Relaxed structures from a DFT study of gaseous RuH2(PF3)2; name: dihydridobis(trifluorophosphine)ruthenium

They can include metastable forms and fragments. An ion may have rearranged or come apart. Learned potentials proposed many of the starting structures.

The neutral form of RuH2(PF3)2 (6 F, 2 H, 2 P and 1 Ru atoms, singlet), relaxed in ωB97X-D3(BJ):
11
pbc="F F F"
Ru -0.425 -0.563 0.159
H 1.011 -0.135 0.576
H -0.594 0.697 -0.737
F -0.029 -1.562 -2.964
P 0.687 -1.217 -1.611
F 1.686 -0.162 -2.173
F 1.675 -2.435 -1.568
F -0.637 0.659 3.218
P -0.91 0.921 1.695
F -0.12 2.259 1.573
F -2.345 1.539 1.832

The cation of RuH2(PF3)2 (6 F, 2 H, 2 P and 1 Ru atoms, charge +1, doublet), relaxed in ωB97X-D3(BJ):
11
pbc="F F F"
Ru -0.324 0.178 -0.175
H 1.162 -0.371 0.083
H 0.612 -0.599 0.872
F 0.768 3.3 -0.042
P 0.357 2.126 0.864
F -0.645 2.803 1.815
F 1.594 1.987 1.766
F 0.232 -2.993 -0.768
P -0.788 -1.89 -1.096
F -0.856 -1.978 -2.631
F -2.111 -2.562 -0.688

The anion of RuH2(PF3)2 (6 F, 2 H, 2 P and 1 Ru atoms, charge -1, doublet), relaxed in ωB97X-D3(BJ):
11
pbc="F F F"
Ru -0.727 0.031 -0.694
H -0.954 -0.415 -2.3
H -2.323 0.549 -0.822
F 1.521 -2.26 -1.308
P 1.266 -0.737 -0.9
F 2.353 -0.745 0.27
F 2.269 -0.137 -1.989
F -1.858 0.104 2.369
P -0.806 0.719 1.336
F -1.159 2.24 1.677
F 0.418 0.651 2.36
